Relaxed crystal structures

GdPt4Pb (F-43m), relaxed in r2SCAN:
{"group": "F-43m", "cell": {"a": 7.671}, "sites": [["Gd", "4a", 0, 0, 0], ["Pb", "4c", 0.25, 0.25, 0.25], ["Pt", "16e", 0.625, 0.625, 0.625]]}

GdRh4Pb (F-43m), relaxed in r2SCAN:
{"group": "F-43m", "cell": {"a": 7.49}, "sites": [["Gd", "4a", 0, 0, 0], ["Pb", "4c", 0.25, 0.25, 0.25], ["Rh", "16e", 0.6241, 0.6241, 0.6241]]}

GdPd4Ag (F-43m), relaxed in r2SCAN:
{"group": "F-43m", "cell": {"a": 7.507}, "sites": [["Gd", "4a", 0, 0, 0], ["Ag", "4c", 0.25, 0.25, 0.25], ["Pd", "16e", 0.6245, 0.6245, 0.6245]]}

Gd3Pt13Pb2 (Imm2), relaxed in r2SCAN:
{"group": "Imm2", "cell": {"a": 5.391, "b": 16.143, "c": 7.623}, "sites": [["Pt", "2a", 0, 0, 0], ["Pb", "4d", 0, 0.3327, -0.0169], ["Gd", "2b", 0, 0.5, 0.711], ["Gd", "4d", 0, 0.1538, 0.752], ["Pt", "4d", 0, 0.0825, 0.3563], ["Pt", "4d", 0, 0.249, 0.3647], ["Pt", "4d", 0, 0.4171, 0.3589], ["Pt", "4c", 0.25, 0, 0.6097], ["Pt", "8e", 0.2517, 0.3336, 0.6118]]}

GdRh3PdPb (R3m), relaxed in r2SCAN:
{"group": "R3m", "cell": {"a": 5.405, "c": 12.939}, "sites": [["Gd", "3a", 0, 0, 0], ["Pb", "3a", 0, 0, 0.3926], ["Pd", "3a", 0, 0, 0.7608], ["Rh", "9b", 0.8313, 0.1687, 0.5553]]}
